Relaxed structures from a DFT study of AlMe3 adsorbed on bare W(110)

They can include metastable forms and reference structures, such as a clean host or a free molecule. Learned potentials proposed many of the starting structures, and made any amorphous part.

A slab (AlC3H9W64), relaxed in r2SCAN+rVV10 with the first 32 atoms held:
77
Lattice="10.9511 0 0 -3.6504 10.3248 0 0 0 28" pbc="T T F"
W 0.913 1.291 5
W 3.65 1.291 5
W 6.388 1.291 5
W 9.126 1.291 5
W 0 3.872 5
W 2.738 3.872 5
W 5.476 3.872 5
W 8.213 3.872 5
W -0.913 6.453 5
W 1.825 6.453 5
W 4.563 6.453 5
W 7.301 6.453 5
W -1.825 9.034 5
W 0.913 9.034 5
W 3.65 9.034 5
W 6.388 9.034 5
W 0 0 7.235
W 2.738 0 7.235
W 5.476 0 7.235
W 8.213 0 7.235
W -0.913 2.581 7.235
W 1.825 2.581 7.235
W 4.563 2.581 7.235
W 7.301 2.581 7.235
W -1.825 5.162 7.235
W 0.913 5.162 7.235
W 3.65 5.162 7.235
W 6.388 5.162 7.235
W -2.738 7.744 7.235
W 0 7.744 7.235
W 2.738 7.744 7.235
W 5.476 7.744 7.235
W 0.908 1.291 9.474
W 3.647 1.287 9.47
W 6.376 1.3 9.487
W 9.125 1.291 9.467
W 0.001 3.871 9.47
W 2.746 3.857 9.477
W 5.471 3.88 9.486
W 8.202 3.878 9.486
W -0.907 6.452 9.476
W 1.827 6.453 9.47
W 4.578 6.45 9.479
W 7.302 6.457 9.474
W -1.826 9.034 9.48
W 0.917 9.031 9.478
W 3.65 9.034 9.472
W 6.385 9.038 9.476
W 8.215 -0.001 11.639
W 10.942 0.003 11.638
W -0.908 2.579 11.638
W 1.817 2.579 11.628
W 7.325 2.568 11.611
W -1.793 5.166 11.619
W 0.923 5.162 11.638
W 3.645 5.161 11.624
W -2.734 7.749 11.623
W 0.002 7.739 11.642
W 2.74 7.738 11.64
W 5.473 7.75 11.636
W -0.92 10.317 11.618
W 1.832 10.303 11.629
W 4.558 2.567 11.78
W 6.397 5.178 11.778
H 7.615 5.443 13.689
Al 4.871 4.283 13.908
H 5.305 1.192 13.959
C 4.8 2.151 14.125
C 6.758 5.012 14.246
H 3.835 1.94 14.586
H 7.201 4.173 14.792
H 5.448 2.554 14.931
H 6.492 5.811 14.945
H 2.731 4.442 15.337
C 3.73 4.88 15.393
H 3.613 5.967 15.384
H 4.167 4.6 16.358

A slab (AlC3H9W64), relaxed in r2SCAN+rVV10 with the first 32 atoms held:
77
Lattice="10.9511 0 0 -3.6504 10.3248 0 0 0 28" pbc="T T F"
W 0.913 1.291 5
W 3.65 1.291 5
W 6.388 1.291 5
W 9.126 1.291 5
W 0 3.872 5
W 2.738 3.872 5
W 5.476 3.872 5
W 8.213 3.872 5
W -0.913 6.453 5
W 1.825 6.453 5
W 4.563 6.453 5
W 7.301 6.453 5
W -1.825 9.034 5
W 0.913 9.034 5
W 3.65 9.034 5
W 6.388 9.034 5
W 0 0 7.235
W 2.738 0 7.235
W 5.476 0 7.235
W 8.213 0 7.235
W -0.913 2.581 7.235
W 1.825 2.581 7.235
W 4.563 2.581 7.235
W 7.301 2.581 7.235
W -1.825 5.162 7.235
W 0.913 5.162 7.235
W 3.65 5.162 7.235
W 6.388 5.162 7.235
W -2.738 7.744 7.235
W 0 7.744 7.235
W 2.738 7.744 7.235
W 5.476 7.744 7.235
W 0.896 1.302 9.477
W 3.641 1.292 9.488
W 6.379 1.3 9.479
W 9.128 1.283 9.475
W 0.007 3.872 9.475
W 2.75 3.871 9.478
W 5.489 3.869 9.473
W 8.223 3.865 9.481
W 7.308 6.441 9.473
W -0.924 6.458 9.479
W 1.821 6.456 9.467
W 4.56 6.455 9.478
W -1.83 9.043 9.488
W 0.914 9.033 9.461
W 3.646 9.037 9.467
W 6.393 9.023 9.478
W 8.205 -0.001 11.629
W 7.297 2.578 11.644
W -1.823 5.167 11.644
W 0.91 5.17 11.628
W 3.651 5.189 11.605
W 6.393 5.159 11.634
W 0.013 7.746 11.632
W 5.45 7.734 11.605
W 2.723 7.754 11.639
W -0.883 10.304 11.611
W 1.827 10.311 11.632
W -0.91 2.58 11.688
W 1.878 2.623 11.722
W 4.564 2.571 11.704
W -2.728 7.746 11.704
W 7.279 10.261 11.722
C 3.166 2.48 13.66
H 4.295 2.73 13.688
H 7.981 7.946 13.688
C -3.108 9.094 13.659
Al 0.46 1.611 13.768
H 3.155 1.556 14.245
H -2.239 9.411 14.244
H 2.808 3.296 14.295
H 6.955 9.161 14.295
C 0.615 1.502 15.707
H 1.455 0.887 16.036
H -0.295 1.076 16.138
H 0.746 2.498 16.137

A slab (AlC3H9W64), relaxed in r2SCAN+rVV10 with the first 32 atoms held:
77
Lattice="10.9511 0 0 -3.6504 10.3248 0 0 0 28" pbc="T T F"
W 0.913 1.291 5
W 3.65 1.291 5
W 6.388 1.291 5
W 9.126 1.291 5
W 0 3.872 5
W 2.738 3.872 5
W 5.476 3.872 5
W 8.213 3.872 5
W -0.913 6.453 5
W 1.825 6.453 5
W 4.563 6.453 5
W 7.301 6.453 5
W -1.825 9.034 5
W 0.913 9.034 5
W 3.65 9.034 5
W 6.388 9.034 5
W 0 0 7.235
W 2.738 0 7.235
W 5.476 0 7.235
W 8.213 0 7.235
W -0.913 2.581 7.235
W 1.825 2.581 7.235
W 4.563 2.581 7.235
W 7.301 2.581 7.235
W -1.825 5.162 7.235
W 0.913 5.162 7.235
W 3.65 5.162 7.235
W 6.388 5.162 7.235
W -2.738 7.744 7.235
W 0 7.744 7.235
W 2.738 7.744 7.235
W 5.476 7.744 7.235
W 0.919 1.286 9.487
W 3.647 1.292 9.492
W 6.389 1.296 9.474
W 9.131 1.295 9.473
W 0.004 3.872 9.472
W 2.744 3.862 9.482
W 5.474 3.878 9.482
W 8.218 3.881 9.456
W 1.826 6.441 9.477
W 4.564 6.45 9.485
W -0.914 6.451 9.472
W 7.293 6.461 9.485
W -1.828 9.026 9.476
W 0.897 9.028 9.46
W 3.66 9.026 9.473
W 6.384 9.046 9.479
W -0.905 2.565 11.633
W 7.312 2.618 11.634
W 0.933 5.174 11.636
W 9.122 5.16 11.617
W -2.716 7.749 11.635
W 0.005 7.774 11.632
W 2.711 7.764 11.634
W 1.821 10.26 11.623
W 7.275 10.312 11.633
W 2.748 0.019 11.694
W 4.601 2.533 11.737
W 1.809 2.604 11.655
W 6.403 5.148 11.658
W 3.652 5.186 11.672
W 5.459 7.745 11.683
W 4.546 10.312 11.693
C 2.938 1.748 13.389
C 5.173 6.015 13.36
Al 6.536 1.207 13.693
H 2.909 0.709 13.808
H 3.899 2.166 13.799
H 4.202 5.628 13.77
H 5.23 7.062 13.768
H 2.132 2.305 13.916
H 5.96 5.454 13.912
C 6.34 1.159 15.639
H 5.324 0.881 15.929
H 7.021 0.423 16.074
H 6.567 2.131 16.085

A slab (AlC3H9W64), relaxed in rev-vdW-DF2 with the first 32 atoms held:
77
Lattice="10.9873 0 0 -3.6624 10.3589 0 0 0 28.0924" pbc="T T F"
W 0.916 1.295 5.016
W 3.662 1.295 5.016
W 6.409 1.295 5.016
W 9.156 1.295 5.016
W 0 3.885 5.016
W 2.747 3.885 5.016
W 5.494 3.885 5.016
W 8.24 3.885 5.016
W -0.916 6.474 5.016
W 1.831 6.474 5.016
W 4.578 6.474 5.016
W 7.325 6.474 5.016
W -1.831 9.064 5.016
W 0.916 9.064 5.016
W 3.662 9.064 5.016
W 6.409 9.064 5.016
W 0 0 7.259
W 2.747 0 7.259
W 5.494 0 7.259
W 8.24 0 7.259
W -0.916 2.59 7.259
W 1.831 2.59 7.259
W 4.578 2.59 7.259
W 7.325 2.59 7.259
W -1.831 5.179 7.259
W 0.916 5.179 7.259
W 3.662 5.179 7.259
W 6.409 5.179 7.259
W -2.747 7.77 7.259
W 0 7.77 7.259
W 2.747 7.77 7.259
W 5.494 7.77 7.259
W 0.912 1.292 9.498
W 3.65 1.304 9.517
W 6.398 1.303 9.501
W 9.151 1.293 9.495
W 0.009 3.88 9.506
W 2.761 3.874 9.53
W 5.481 3.893 9.517
W 8.241 3.886 9.497
W -0.914 6.474 9.501
W 1.839 6.468 9.506
W 4.579 6.478 9.498
W 7.329 6.471 9.504
W -1.827 9.061 9.505
W 0.915 9.063 9.497
W 3.662 9.069 9.495
W 6.411 9.063 9.508
W 7.349 2.599 11.648
W 10.043 2.584 11.65
W 0.895 5.194 11.647
W 2.743 7.798 11.65
W 1.83 10.333 11.648
W 8.234 0.004 11.669
W -1.828 5.184 11.677
W 6.432 5.198 11.659
W -2.74 7.764 11.682
W -0.003 7.764 11.677
W 5.503 7.782 11.658
W -0.925 10.331 11.659
W 7.316 10.346 11.658
W 1.797 2.559 11.755
W 4.608 2.568 11.764
W 3.68 5.222 11.755
H 5.577 1.884 13.655
H 0.75 2.158 13.737
H 3.709 6.343 13.737
Al 3.23 3.543 13.869
C 4.838 2.405 14.33
C 1.503 2.667 14.397
C 3.48 5.463 14.396
H 4.439 1.577 14.938
H 5.485 3.058 14.938
H 0.917 3.438 14.919
H 2.557 5.759 14.918
H 1.795 1.866 15.097
H 4.332 5.455 15.098

A slab (AlC3H9W64), relaxed in vdW-DF2 with the first 32 atoms held:
77
Lattice="11.2424 0 0 -3.7475 10.5994 0 0 0 28.7448" pbc="T T F"
W 0.937 1.325 5.133
W 3.747 1.325 5.133
W 6.558 1.325 5.133
W 9.369 1.325 5.133
W 0 3.975 5.133
W 2.811 3.975 5.133
W 5.622 3.975 5.133
W 8.431 3.975 5.133
W -0.937 6.625 5.133
W 1.873 6.625 5.133
W 4.684 6.625 5.133
W 7.495 6.625 5.133
W -1.874 9.274 5.133
W 0.937 9.274 5.133
W 3.747 9.274 5.133
W 6.558 9.274 5.133
W 0 0 7.428
W 2.811 0 7.428
W 5.622 0 7.428
W 8.431 0 7.428
W -0.937 2.65 7.428
W 1.873 2.65 7.428
W 4.684 2.65 7.428
W 7.495 2.65 7.428
W -1.874 5.299 7.428
W 0.937 5.299 7.428
W 3.747 5.299 7.428
W 6.558 5.299 7.428
W -2.811 7.95 7.428
W 0 7.95 7.428
W 2.811 7.95 7.428
W 5.622 7.95 7.428
W 0.928 1.321 9.716
W 3.744 1.328 9.733
W 6.544 1.336 9.732
W 9.366 1.323 9.724
W 0 3.975 9.725
W 5.604 3.984 9.748
W 8.432 3.974 9.725
W -0.935 6.625 9.728
W 1.886 6.614 9.735
W 4.684 6.627 9.724
W 7.499 6.622 9.727
W -1.872 9.274 9.731
W 0.936 9.273 9.723
W 3.748 9.279 9.718
W 6.557 9.272 9.732
W 2.828 3.966 9.753
W 0 0.01 11.945
W 8.429 0.008 11.943
W -0.938 2.65 11.943
W 1.844 2.624 11.942
W 7.518 2.661 11.923
W 0.915 5.3 11.934
W 6.584 5.319 11.929
W 2.808 7.973 11.923
W 5.63 7.965 11.925
W -0.939 10.581 11.939
W 1.871 10.575 11.922
W -1.868 5.305 11.952
W -0.003 7.944 11.952
W -2.805 7.952 11.956
W 4.682 2.63 12.072
W 3.758 5.323 12.065
H 5.78 2.015 14.184
Al 3.246 3.607 14.287
H 4.053 6.481 14.256
C 4.94 2.474 14.718
C 3.645 5.591 14.743
H 2.712 5.905 15.217
H 4.488 1.66 15.293
H 1.525 1.973 15.433
H 5.421 3.191 15.395
H 0.911 3.631 15.473
H 4.388 5.361 15.519
C 1.814 3.02 15.55
H 2.214 3.141 16.566

A slab (AlC3H9W64), relaxed in rev-vdW-DF2 with the first 32 atoms held:
77
Lattice="10.9873 0 0 -3.6624 10.3589 0 0 0 28.0924" pbc="T T F"
W 0.916 1.295 5.016
W 3.662 1.295 5.016
W 6.409 1.295 5.016
W 9.156 1.295 5.016
W 0 3.885 5.016
W 2.747 3.885 5.016
W 5.494 3.885 5.016
W 8.24 3.885 5.016
W -0.916 6.474 5.016
W 1.831 6.474 5.016
W 4.578 6.474 5.016
W 7.325 6.474 5.016
W -1.831 9.064 5.016
W 0.916 9.064 5.016
W 3.662 9.064 5.016
W 6.409 9.064 5.016
W 0 0 7.259
W 2.747 0 7.259
W 5.494 0 7.259
W 8.24 0 7.259
W -0.916 2.59 7.259
W 1.831 2.59 7.259
W 4.578 2.59 7.259
W 7.325 2.59 7.259
W -1.831 5.179 7.259
W 0.916 5.179 7.259
W 3.662 5.179 7.259
W 6.409 5.179 7.259
W -2.747 7.77 7.259
W 0 7.77 7.259
W 2.747 7.77 7.259
W 5.494 7.77 7.259
W 0.923 1.289 9.516
W 3.66 1.296 9.518
W 6.41 1.3 9.501
W 9.161 1.299 9.501
W 0.004 3.884 9.501
W 2.752 3.874 9.509
W 5.493 3.891 9.509
W 8.244 3.894 9.482
W -0.916 6.472 9.501
W 1.833 6.463 9.505
W 4.579 6.471 9.511
W 7.316 6.483 9.515
W -1.834 9.055 9.504
W 0.899 9.057 9.486
W 3.673 9.055 9.501
W 6.404 9.077 9.507
W 2.761 0.018 11.725
W -0.907 2.575 11.666
W 1.81 2.618 11.686
W 7.337 2.626 11.668
W 0.937 5.191 11.672
W 3.666 5.203 11.703
W 6.43 5.161 11.689
W 9.153 5.177 11.652
W -2.727 7.775 11.668
W 0.003 7.799 11.666
W 2.717 7.788 11.665
W 5.474 7.771 11.715
W 1.829 10.294 11.656
W 4.564 10.347 11.725
W 7.3 10.345 11.666
W 4.614 2.539 11.763
C 2.948 1.754 13.423
C 5.2 6.028 13.398
Al 6.571 1.196 13.737
H 2.917 0.704 13.84
H 3.918 2.173 13.834
H 4.219 5.638 13.808
H 5.257 7.082 13.807
H 2.139 2.313 13.961
H 5.991 5.462 13.956
C 6.357 1.159 15.693
H 5.369 0.763 15.972
H 6.458 2.168 16.122
H 7.122 0.514 16.154

A slab (AlC3H9W64), relaxed in vdW-DF2 with the first 32 atoms held:
77
Lattice="11.2424 0 0 -3.7475 10.5994 0 0 0 28.7448" pbc="T T F"
W 0.937 1.325 5.133
W 3.747 1.325 5.133
W 6.558 1.325 5.133
W 9.369 1.325 5.133
W 0 3.975 5.133
W 2.811 3.975 5.133
W 5.622 3.975 5.133
W 8.431 3.975 5.133
W -0.937 6.625 5.133
W 1.873 6.625 5.133
W 4.684 6.625 5.133
W 7.495 6.625 5.133
W -1.874 9.274 5.133
W 0.937 9.274 5.133
W 3.747 9.274 5.133
W 6.558 9.274 5.133
W 0 0 7.428
W 2.811 0 7.428
W 5.622 0 7.428
W 8.431 0 7.428
W -0.937 2.65 7.428
W 1.873 2.65 7.428
W 4.684 2.65 7.428
W 7.495 2.65 7.428
W -1.874 5.299 7.428
W 0.937 5.299 7.428
W 3.747 5.299 7.428
W 6.558 5.299 7.428
W -2.811 7.95 7.428
W 0 7.95 7.428
W 2.811 7.95 7.428
W 5.622 7.95 7.428
W 0.945 1.321 9.74
W 3.743 1.326 9.746
W 6.56 1.329 9.726
W 9.373 1.331 9.725
W 0.008 3.972 9.725
W 2.815 3.965 9.738
W 5.623 3.98 9.737
W 8.435 3.988 9.704
W -0.937 6.622 9.724
W 1.876 6.612 9.727
W 4.687 6.62 9.739
W 7.487 6.632 9.738
W -1.877 9.268 9.729
W 0.918 9.268 9.708
W 3.756 9.267 9.725
W 6.548 9.286 9.734
W -0.923 2.634 11.934
W 7.503 2.696 11.945
W 0.966 5.305 11.94
W 9.363 5.298 11.922
W -2.79 7.957 11.939
W 0.004 7.979 11.937
W 2.782 7.965 11.934
W 1.865 10.533 11.942
W 7.463 10.585 11.935
W 2.823 0.007 11.996
W 4.733 2.605 12.022
W 1.862 2.663 11.979
W 3.748 5.324 11.97
W 6.578 5.293 11.973
W 5.599 7.966 11.989
W 4.666 10.585 12.004
C 5.382 6.12 13.821
C 2.902 1.799 13.868
Al 6.72 1.237 14.029
H 2.885 0.741 14.212
H 4.404 5.736 14.186
H 5.424 7.166 14.192
H 3.854 2.203 14.26
H 2.098 2.306 14.428
H 6.149 5.572 14.395
C 6.536 1.227 16.004
H 5.517 0.961 16.302
H 6.766 2.211 16.423
H 7.218 0.5 16.453
